Relaxed structures: ZrRhAl5

In ZrRhAl5, every Zr atom was replaced by Nb or Ta. Each began in the structure of ZrRhAl5, and the atoms and the lattice relaxed within its symmetry.

ZrRhAl5 (P4/mmm), relaxed in SOGGA (VASP):
{"group": "P4/mmm", "cell": {"a": 4.156, "c": 6.73}, "sites": [["Al", "1c", 0.5, 0.5, 0], ["Al", "4i", 0, 0.5, 0.2972], ["Rh", "1b", 0, 0, 0.5], ["Zr", "1a", 0, 0, 0]]}

ZrRhAl5 (P4/mmm), relaxed in rSCAN (VASP):
{"group": "P4/mmm", "cell": {"a": 4.171, "c": 6.755}, "sites": [["Al", "1c", 0.5, 0.5, 0], ["Al", "4i", 0, 0.5, 0.2982], ["Rh", "1b", 0, 0, 0.5], ["Zr", "1a", 0, 0, 0]]}

ZrRhAl5 (P4/mmm), relaxed in HSE06 (VASP):
{"group": "P4/mmm", "cell": {"a": 4.172, "c": 6.748}, "sites": [["Al", "1c", 0.5, 0.5, 0], ["Al", "4i", 0, 0.5, 0.2992], ["Rh", "1b", 0, 0, 0.5], ["Zr", "1a", 0, 0, 0]]}

ZrRhAl5 (P4/mmm), relaxed in AM05 (SIESTA):
{"group": "P4/mmm", "cell": {"a": 4.169, "c": 6.74}, "sites": [["Al", "1c", 0.5, 0.5, 0], ["Al", "4i", 0, 0.5, 0.2964], ["Rh", "1b", 0, 0, 0.5], ["Zr", "1a", 0, 0, 0]]}

NbRhAl5 (P4/mmm), relaxed in PBEsol (VASP):
{"group": "P4/mmm", "cell": {"a": 4.13, "c": 6.558}, "sites": [["Al", "1c", 0.5, 0.5, 0], ["Al", "4i", 0, 0.5, 0.2904], ["Nb", "1a", 0, 0, 0], ["Rh", "1b", 0, 0, 0.5]]}

NbRhAl5 (P4/mmm), relaxed in SOGGA (VASP):
{"group": "P4/mmm", "cell": {"a": 4.122, "c": 6.55}, "sites": [["Al", "1c", 0.5, 0.5, 0], ["Al", "4i", 0, 0.5, 0.2904], ["Nb", "1a", 0, 0, 0], ["Rh", "1b", 0, 0, 0.5]]}

NbRhAl5 (P4/mmm), relaxed in rSCAN (VASP):
{"group": "P4/mmm", "cell": {"a": 4.128, "c": 6.583}, "sites": [["Al", "1c", 0.5, 0.5, 0], ["Al", "4i", 0, 0.5, 0.2913], ["Nb", "1a", 0, 0, 0], ["Rh", "1b", 0, 0, 0.5]]}

NbRhAl5 (P4/mmm), relaxed in AM05 (SIESTA):
{"group": "P4/mmm", "cell": {"a": 4.137, "c": 6.562}, "sites": [["Al", "1c", 0.5, 0.5, 0], ["Al", "4i", 0, 0.5, 0.2898], ["Nb", "1a", 0, 0, 0], ["Rh", "1b", 0, 0, 0.5]]}

TaRhAl5 (P4/mmm), relaxed in PBEsol (VASP):
{"group": "P4/mmm", "cell": {"a": 4.136, "c": 6.542}, "sites": [["Al", "1c", 0.5, 0.5, 0], ["Al", "4i", 0, 0.5, 0.2889], ["Rh", "1b", 0, 0, 0.5], ["Ta", "1a", 0, 0, 0]]}

TaRhAl5 (P4/mmm), relaxed in LDA (Quantum ESPRESSO):
{"group": "P4/mmm", "cell": {"a": 4.102, "c": 6.485}, "sites": [["Al", "1c", 0.5, 0.5, 0], ["Al", "4i", 0, 0.5, 0.2886], ["Rh", "1b", 0, 0, 0.5], ["Ta", "1a", 0, 0, 0]]}

TaRhAl5 (P4/mmm), relaxed in SOGGA (VASP):
{"group": "P4/mmm", "cell": {"a": 4.128, "c": 6.535}, "sites": [["Al", "1c", 0.5, 0.5, 0], ["Al", "4i", 0, 0.5, 0.289], ["Rh", "1b", 0, 0, 0.5], ["Ta", "1a", 0, 0, 0]]}

TaRhAl5 (P4/mmm), relaxed in rSCAN (VASP):
{"group": "P4/mmm", "cell": {"a": 4.13, "c": 6.566}, "sites": [["Al", "1c", 0.5, 0.5, 0], ["Al", "4i", 0, 0.5, 0.2897], ["Rh", "1b", 0, 0, 0.5], ["Ta", "1a", 0, 0, 0]]}

TaRhAl5 (P4/mmm), relaxed in HSE06 (VASP):
{"group": "P4/mmm", "cell": {"a": 4.127, "c": 6.566}, "sites": [["Al", "1c", 0.5, 0.5, 0], ["Al", "4i", 0, 0.5, 0.2908], ["Rh", "1b", 0, 0, 0.5], ["Ta", "1a", 0, 0, 0]]}

TaRhAl5 (P4/mmm), relaxed in AM05 (SIESTA):
{"group": "P4/mmm", "cell": {"a": 4.139, "c": 6.54}, "sites": [["Al", "1c", 0.5, 0.5, 0], ["Al", "4i", 0, 0.5, 0.2881], ["Rh", "1b", 0, 0, 0.5], ["Ta", "1a", 0, 0, 0]]}

TaRhAl5 (P4/mmm), held on the lattice of ZrRhAl5, relaxed in r2SCAN (VASP):
{"group": "P4/mmm", "cell": {"a": 4.174, "c": 6.754}, "sites": [["Al", "1c", 0.5, 0.5, 0], ["Al", "4i", 0, 0.5, 0.2905], ["Rh", "1b", 0, 0, 0.5], ["Ta", "1a", 0, 0, 0]]}

TaRhAl5 (P4/mmm), held on the lattice of ZrRhAl5, relaxed in PBEsol (VASP):
{"group": "P4/mmm", "cell": {"a": 4.164, "c": 6.741}, "sites": [["Al", "1c", 0.5, 0.5, 0], ["Al", "4i", 0, 0.5, 0.2898], ["Rh", "1b", 0, 0, 0.5], ["Ta", "1a", 0, 0, 0]]}

TaRhAl5 (P4/mmm), held on the lattice of ZrRhAl5, relaxed in SOGGA (VASP):
{"group": "P4/mmm", "cell": {"a": 4.156, "c": 6.73}, "sites": [["Al", "1c", 0.5, 0.5, 0], ["Al", "4i", 0, 0.5, 0.2899], ["Rh", "1b", 0, 0, 0.5], ["Ta", "1a", 0, 0, 0]]}

TaRhAl5 (P4/mmm), held on the lattice of ZrRhAl5, relaxed in rSCAN (VASP):
{"group": "P4/mmm", "cell": {"a": 4.171, "c": 6.754}, "sites": [["Al", "1c", 0.5, 0.5, 0], ["Al", "4i", 0, 0.5, 0.2907], ["Rh", "1b", 0, 0, 0.5], ["Ta", "1a", 0, 0, 0]]}

TaRhAl5 (P4/mmm), held on the lattice of ZrRhAl5, relaxed in AM05 (SIESTA):
{"group": "P4/mmm", "cell": {"a": 4.169, "c": 6.74}, "sites": [["Al", "1c", 0.5, 0.5, 0], ["Al", "4i", 0, 0.5, 0.2889], ["Rh", "1b", 0, 0, 0.5], ["Ta", "1a", 0, 0, 0]]}
